Relaxed structures: amorphous Si57Al43 oxynitride with 49% N

A learned potential made each cell by melting and quenching, and DFT then relaxed it at 0 K.

A cell of the glass, with its volume free (Al18N28O29Si22), relaxed in r2SCAN+rVV10:
97
Lattice="10.3347 0 0 0 10.3347 0 0 0 10.3347" pbc="T T T"
O 10.055 6.125 0.031
N 5.789 8.232 0.117
Si 7.322 7.412 0.403
N 4.552 4.998 0.637
N 8.704 8.346 0.642
Si 2.814 9.355 0.579
O 7.057 0.12 0.692
Al 9.927 2.236 0.72
Al 0.229 8.072 0.71
Al 4.87 6.748 0.827
Si 8.686 10.022 0.868
N 5.747 2.209 0.969
N 4.032 0.156 1.097
Si 4.076 1.861 1.196
N 1.27 9.53 1.171
N 3.437 7.828 1.286
Si 0.209 5.51 1.524
Al 5.567 9.534 1.485
O 8.339 2.418 1.605
O 1.496 4.561 1.554
N 6.795 6.614 1.887
N 0.852 1.844 2.054
N 0.874 6.998 2.244
Si 6.893 2.557 2.255
Si 0.675 0.228 2.406
Al 4.689 4.467 2.412
O 9.366 10.205 2.365
Al 1.908 3.181 2.549
N 9.313 4.963 2.537
Si 2.659 7.042 2.547
N 3.745 2.786 2.642
Si 7.723 5.483 2.925
N 6.624 4.117 3.111
N 6.265 9.286 3.116
N 3.718 5.805 3.266
Al 6.874 7.702 3.42
N 6.428 1.735 3.797
O 1.307 9.936 3.842
Al 0.655 7.574 4.076
O 1.539 3.801 4.229
Al 10.145 4.523 4.195
N 2.516 7.757 4.195
Si 5.972 0.094 4.314
Al 4.421 2.084 4.253
N 7.806 6.531 4.364
N 4.295 0.297 4.483
Al 2.906 9.547 4.679
Al 7.374 3.037 4.804
Si 3.455 6.447 4.844
O 0.127 6.093 4.93
O 0.014 1.177 5.224
N 9.082 3.486 5.208
O 9.943 8.485 5.233
O 4.714 7.249 5.54
N 4.062 3.246 5.602
Si 2.433 3.807 5.708
Al 9.066 6.934 5.705
Al 0.492 9.97 5.692
O 6.765 10.145 5.698
Si 10.119 2.461 6.133
N 2.782 5.464 6.083
O 2.208 9.721 6.313
O 6.776 2.895 6.555
N 1.242 3.167 6.777
Al 5.272 3.89 6.89
N 6.22 5.63 7.08
Si 5.194 6.945 7.072
O 1.869 7.566 7.259
Al 6.71 9.885 7.371
N 9.236 1.869 7.496
N 8.868 6.825 7.571
O 5.695 8.431 7.62
Si 2.475 6.075 7.667
O 0.403 10.015 7.683
Si 7.927 2.85 7.81
Si 1.804 9.047 7.941
O 0.82 5.587 8.078
Si 7.594 5.787 8.07
O 8.21 9.771 8.123
O 8.326 4.347 8.162
O 3.986 6.694 8.157
Si 9.436 0.431 8.448
Al 1.087 3.808 8.52
O 5.008 3.559 8.557
Si 10.141 6.694 8.732
O 5.69 0.327 8.813
O 2.722 4.657 8.795
Al 4.805 9.068 9.073
O 7.326 2.226 9.151
O 0.596 8.048 9.241
N 2.989 9.322 9.156
O 7.305 6.241 9.61
Si 3.998 4.032 9.715
O 0.153 3.311 9.829
Si 6.403 1.294 10.007
N 9.522 0.655 10.106
O 3.303 2.639 10.31

A cell of the glass, with its volume free (Al18N28O29Si22), relaxed in r2SCAN+rVV10:
97
Lattice="10.3317 0 0 0 10.3317 0 0 0 10.3317" pbc="T T T"
Al 10.162 8.797 0.227
O 0.943 10.311 0.383
O 0.838 7.385 0.509
Si 9.167 3.497 0.583
N 7.004 6.894 0.579
Si 3.502 2.322 0.795
Al 3.52 4.892 0.783
Si 6.227 8.478 0.779
O 0.126 4.36 0.948
O 9.097 1.922 1.008
N 7.101 10.084 0.998
N 4.396 0.893 1.112
Si 6.056 1.16 1.112
Al 2.494 7.677 1.124
O 7.936 4.402 1.278
Al 8.652 0.431 1.86
Si 7.511 5.871 1.879
N 3.377 6.282 1.998
N 9.821 9.209 2.013
N 3.296 3.443 2.055
N 5.224 8.361 2.1
N 2.484 9.168 2.124
Si 1.07 9.99 2.178
Al 4.135 9.831 2.377
O 6.499 1.907 2.493
O 8.735 6.659 2.602
Si 4.788 6.888 2.803
N 6.136 5.773 2.96
Si 9.848 7.743 3.045
O 0.956 7.061 3.144
N 0.955 0.599 3.547
O 8.626 1.142 3.57
Al 2.354 6.215 3.661
Si 3.29 3.586 3.793
Si 7.176 2.03 3.956
N 4.267 0.048 4.066
O 3.951 7.059 4.286
Al 2.606 0.606 4.402
N 7.551 3.668 4.36
Si 6.148 4.742 4.368
O 9.574 8.383 4.453
Si 10.037 1.194 4.566
O 2.623 2.311 4.602
N 4.806 3.746 4.612
N 2.233 4.717 4.565
N 10.216 2.791 5.086
N 6.558 1.111 5.243
Si 5.403 10.164 5.267
O 5.896 8.627 5.41
Si 8.772 3.59 5.622
Al 1.518 3.435 5.716
O 9.762 0.142 5.815
Al 4.856 7.309 5.833
N 5.982 5.727 5.857
Si 9.719 8.821 5.988
O 2.485 0.062 6.082
Al 4.777 4.163 6.473
N 8.882 5.046 6.492
Al 7.612 6.404 6.517
N 8.565 7.949 6.741
O 0.893 8.456 6.718
N 8.198 2.526 6.782
O 4.985 0.227 6.859
Si 6.751 1.669 6.883
O 2.67 2.647 7.067
Si 2.32 9.101 7.065
Al 3.567 1.177 7.247
N 3.663 7.932 7.348
O 0.807 4.074 7.497
O 3.617 4.949 7.536
N 5.452 2.689 7.607
Si 9.684 4.728 7.961
O 7.503 0.723 8.102
Al 9.101 1.771 8.142
O 7.042 6.754 8.246
O 0.308 1.024 8.423
Al 2.319 3.752 8.509
Al 8.775 7.497 8.472
N 2.788 10.134 8.509
Al 3.371 6.312 8.681
Si 4.076 8.897 8.89
N 9.726 6.029 8.979
Si 5.797 3.171 9.227
O 9.196 3.362 9.163
O 6.733 4.477 9.271
Al 7.309 9.847 9.318
Si 1.564 0.826 9.405
Si 6.398 6.043 9.539
N 5.639 9.001 9.517
N 8.852 8.968 9.453
N 2.291 5.209 9.734
O 4.8 6.035 9.731
N 2.348 2.232 9.846
O 3.171 7.896 9.824
O 6.518 2.02 10.128
O 4.496 3.477 10.213
Al 0.618 5.704 10.272

A cell of the glass, with its volume free (Al17N27O29Si22), relaxed in r2SCAN+rVV10:
95
Lattice="10.3545 0 0 0 10.3545 0 0 0 10.3545" pbc="T T T"
O 0.156 1.368 0.002
O 2.236 3.017 0.053
O 3.758 0.936 0.18
Si 3.665 2.509 0.577
Si 0.763 2.72 0.568
Si 4.944 5.027 0.713
N 7.675 8.295 0.786
N 7.189 0.73 1.104
O 3.5 5.617 1.197
N 2.129 9.414 1.27
Al 0.698 8.244 1.438
N 8.442 3.214 1.503
Al 6.436 9.487 1.584
Al 7.774 5.025 1.832
N 5.993 4.723 1.987
Si 7.723 1.869 2.219
O 0.764 2.625 2.194
O 3.723 2.709 2.217
O 1.11 6.777 2.238
Si 8.373 7.883 2.308
N 4.841 9.069 2.396
O 9.716 8.911 2.51
Al 2.714 6.145 2.636
Si 3.188 9.499 2.59
N 8.769 6.326 2.696
Al 5.287 3.391 3.054
O 7.246 8.917 3.197
N 6.636 2.277 3.443
O 1.858 4.847 3.449
O 3.036 0.435 3.601
Si 10.241 2.669 3.612
Al 0.138 5.796 3.598
O 4.397 6.287 3.625
O 2.958 8.139 3.562
N 8.992 1.371 3.735
Al 2.644 3.318 3.66
Si 4.659 7.926 3.658
O 9.731 4.136 3.955
Al 9.549 9.841 4.09
N 4.198 3.686 4.509
N 1.272 2.269 4.63
Si 1.885 0.655 4.73
Si 7.515 1.856 4.814
N 0.852 9.717 4.772
Si 6.957 9.201 4.913
Si 4.628 5.198 4.98
O 6.268 5.261 5.069
N 0.69 6.797 5.11
N 5.492 8.252 5.116
O 8.525 8.909 5.225
N 6.753 0.459 5.516
Si 1.293 8.271 5.608
O 8.59 5.935 5.944
N 7.808 3.095 6.025
Si 7.512 4.812 5.954
N 3.894 6.042 6.234
O 2.444 0.929 6.299
N 2.871 8.6 6.313
Si 4.39 7.673 6.409
Al 1.325 2.459 6.6
Al 9.947 6.716 6.585
Al 5.791 0.865 7.015
O 2.033 3.89 7.126
O 0.384 8.314 7.114
Si 2.839 9.998 7.3
Al 2.568 5.467 7.411
O 0.197 1.541 7.499
O 5.765 2.456 7.601
O 7.073 4.789 7.648
N 4.383 0.03 7.659
Si 7.213 3.098 7.699
N 5.281 7.791 7.857
O 0.252 5.986 8.086
O 8.094 7.462 8.566
Si 5.27 9.332 8.609
O 6.616 10.281 8.621
Al 1.201 7.773 8.651
Al 0.253 0.495 8.846
N 2.71 6.726 8.765
N 1.898 9.798 8.81
Al 7.021 6.096 8.991
N 8.05 2.52 9.057
Si 4.28 7.162 9.23
O 9.076 9.924 9.292
Al 7.741 0.791 9.719
Al 9.958 5.797 9.718
N 5.411 6.071 9.821
Si 8.723 8.346 9.781
N 4.348 8.809 9.954
N 10.313 7.668 10.144
Si 8.601 3.603 10.237
O 10.317 3.994 10.195
N 8.209 5.26 10.167
Si 2.998 9.86 10.221
O 4.752 3.508 10.323
